Relaxed point defects in SnGe2O6 (C2/c)

Each is one defect in a periodic cell, named by the atoms that it adds and removes. Nearby atoms may have rearranged, and its site needn't be the most stable one. Unless it was free, the lattice is the bulk crystal's, which may come from another functional.

One interstitial Al atom (AlGe16O48Sn8, charge +3), loosely relaxed in r2SCAN:
73
Lattice="-9.9923 0 0.1738 -1.7813 9.0602 5.3143 1.7813 9.0602 -5.3143" pbc="T T T"
O -4.543 9.065 -5.039
O -7.303 8.264 -4.321
Ge -1.752 8.342 -3.994
Sn 1.275 10.044 -3.957
Ge -5.54 8.461 -3.764
O -5.458 6.672 -3.637
O -0.242 11.221 -3.534
O -0.038 8.474 -3.397
O -2.857 8.86 -2.737
O -0.428 4.666 -2.503
O -5.404 9.407 -2.326
O -8.082 6.851 -1.982
O -3.223 5.202 -1.896
O -8.206 9.657 -1.786
O -3.156 14.269 -1.783
O -2.986 11.549 -1.557
Sn 0.432 8.155 -1.386
Ge -1.516 5.32 -1.285
Ge -2.634 9.863 -1.318
Ge -7.526 14.436 -1.334
O -6.2 2.58 -1.163
Sn -4.486 3.627 -1.241
Ge -7.524 5.299 -1.248
Sn -4.58 12.672 -1.207
O -1.121 6.993 -1.05
Ge -6.551 9.896 -1.077
Ge -1.481 14.256 -1.1
O -6.223 11.577 -0.766
O -0.928 9.683 -0.725
O -5.864 5.2 -0.628
O -5.875 14.27 -0.644
O -0.593 15.676 -0.325
O -3.675 0.353 -0.052
O -8.636 4.615 -0.109
O -3.698 9.297 -0.036
O -8.553 13.949 0.08
O -1.344 4.364 0.168
O -6.387 8.728 0.212
O -1.305 13.145 0.234
O -4.112 3.877 0.803
O -9.123 8.365 0.826
O -4.132 12.984 0.798
O -3.861 6.551 0.989
O -3.939 15.737 1.011
O -8.835 2.006 1.132
O -8.861 11.057 1.131
Ge -3.492 8.213 1.311
Sn -0.503 9.903 1.287
Ge -8.327 12.665 1.335
Ge -8.433 3.692 1.391
Ge -2.412 3.821 1.44
Sn -5.477 14.558 1.397
Al -9.334 15.408 1.362
Sn -5.423 5.433 1.462
Ge -7.452 8.198 1.511
Ge -2.496 12.654 1.456
O -7.091 6.506 1.729
O -2.106 10.987 1.77
O -1.792 8.309 1.96
O -6.709 12.961 2.005
O -6.761 3.865 2.057
O -9.339 13.785 2.348
O -9.543 4.322 2.612
O -4.472 8.632 2.717
O -2.218 4.875 2.845
O -7.217 9.208 2.916
O -10.018 9.705 3.503
O -4.7 11.525 3.614
O -9.702 7.057 3.818
Sn -1.333 8.167 3.96
Ge -4.365 9.855 3.965
Ge -8.32 9.925 4.076
O -2.683 9.587 4.66

One interstitial Al atom (AlGe16O48Sn8, charge +1), loosely relaxed in r2SCAN:
73
Lattice="-9.9923 0 0.1738 -1.7813 9.0602 5.3143 1.7813 9.0602 -5.3143" pbc="T T T"
O -4.542 9.012 -5.057
O -7.3 8.288 -4.306
Ge -1.742 8.331 -4.023
Sn 1.277 10.055 -3.969
Ge -5.543 8.479 -3.744
O -5.477 6.688 -3.597
O -0.246 11.221 -3.485
O -0.045 8.476 -3.401
O -2.877 8.816 -2.763
O -0.411 4.631 -2.479
O -5.402 9.485 -2.333
O -8.074 6.842 -2.019
O -3.206 5.208 -1.873
O -8.2 9.666 -1.782
O -3.15 14.262 -1.765
O -3 11.528 -1.603
Sn 0.438 8.146 -1.392
Ge -2.645 9.846 -1.351
Ge -7.505 14.451 -1.357
Ge -7.516 5.291 -1.27
Ge -1.502 5.295 -1.261
Sn -4.49 3.632 -1.227
Sn -4.581 12.666 -1.205
O -6.221 2.595 -1.09
Ge -6.557 9.904 -1.054
Ge -1.481 14.264 -1.055
O -1.106 6.968 -1.033
O -0.945 9.67 -0.752
O -6.23 11.579 -0.701
O -5.861 14.276 -0.653
O -5.865 5.221 -0.619
O -0.595 15.659 -0.249
O -3.688 0.36 -0.072
O -8.646 4.698 -0.087
O -3.723 9.289 -0.071
O -8.533 13.977 0.064
O -1.335 4.33 0.193
O -6.394 8.687 0.2
O -1.308 13.077 0.226
O -4.107 3.876 0.829
O -9.12 8.354 0.828
O -4.13 12.971 0.808
O -3.86 6.551 0.969
O -3.886 15.715 0.983
O -8.83 2.02 1.075
O -8.866 11.054 1.077
Ge -3.491 8.216 1.29
Sn -0.508 9.907 1.272
Ge -8.305 12.661 1.289
Ge -8.434 3.7 1.372
Sn -5.467 14.573 1.405
Al -9.32 15.43 1.394
Ge -2.415 3.821 1.481
Sn -5.422 5.442 1.481
Ge -7.457 8.205 1.532
Ge -2.501 12.632 1.469
O -7.077 6.527 1.818
O -2.143 10.956 1.777
O -1.792 8.3 1.915
O -6.765 3.861 2.046
O -6.708 12.963 2.018
O -9.336 13.762 2.329
O -9.542 4.284 2.623
O -4.504 8.645 2.676
O -2.216 4.896 2.875
O -7.222 9.285 2.894
O -10.024 9.724 3.501
O -4.699 11.534 3.601
O -9.676 7.066 3.751
Sn -1.339 8.151 3.944
Ge -4.368 9.86 3.942
Ge -8.336 9.94 4.091
O -2.702 9.599 4.646

One interstitial Al atom (AlGe16O48Sn8, charge +2, atomic moments summing to 0.8 μB), loosely relaxed in r2SCAN:
73
Lattice="-9.9923 0 0.1738 -1.7813 9.0602 5.3143 1.7813 9.0602 -5.3143" pbc="T T T"
O -4.543 9.061 -5.031
O -7.305 8.274 -4.309
Ge -1.748 8.341 -4.007
Sn 1.275 10.044 -3.958
Ge -5.547 8.472 -3.751
O -5.467 6.68 -3.625
O -0.245 11.218 -3.51
O -0.042 8.469 -3.397
O -2.863 8.838 -2.743
O -0.423 4.667 -2.501
O -5.4 9.422 -2.311
O -8.075 6.851 -1.987
O -3.217 5.206 -1.888
O -8.206 9.662 -1.777
O -3.154 14.27 -1.78
O -2.99 11.541 -1.578
Sn 0.432 8.148 -1.385
Ge -7.523 5.294 -1.256
Ge -1.513 5.31 -1.273
Ge -2.638 9.857 -1.33
Ge -7.518 14.445 -1.346
Sn -4.486 3.627 -1.241
Sn -4.579 12.673 -1.208
O -6.207 2.582 -1.15
Ge -6.557 9.904 -1.064
Ge -1.482 14.263 -1.085
O -1.117 6.981 -1.029
O -6.23 11.587 -0.752
O -0.934 9.679 -0.736
O -5.868 14.276 -0.653
O -5.865 5.202 -0.628
O -0.594 15.67 -0.293
O -3.679 0.365 -0.057
O -8.644 4.617 -0.116
O -3.705 9.306 -0.041
O -8.545 13.962 0.071
O -1.342 4.339 0.173
O -6.383 8.735 0.227
O -1.306 13.119 0.227
O -4.109 3.873 0.811
O -9.123 8.36 0.83
O -4.13 12.98 0.8
O -3.862 6.553 0.97
O -3.92 15.734 0.991
O -8.826 2.002 1.13
O -8.858 11.053 1.11
Ge -3.491 8.213 1.302
Sn -0.505 9.907 1.281
Ge -8.32 12.665 1.316
Ge -8.432 3.69 1.384
Sn -5.473 14.568 1.398
Al -9.324 15.416 1.369
Ge -2.414 3.817 1.457
Sn -5.42 5.434 1.464
Ge -7.456 8.197 1.52
Ge -2.497 12.65 1.461
O -7.092 6.505 1.736
O -2.116 10.983 1.781
O -1.791 8.306 1.937
O -6.761 3.862 2.05
O -6.709 12.965 2.005
O -9.341 13.779 2.338
O -9.546 4.317 2.606
O -4.477 8.623 2.711
O -2.218 4.884 2.854
O -7.217 9.208 2.926
O -10.021 9.715 3.504
O -4.701 11.524 3.596
O -9.69 7.065 3.797
Sn -1.339 8.163 3.951
Ge -4.365 9.856 3.955
Ge -8.327 9.926 4.084
O -2.69 9.599 4.656
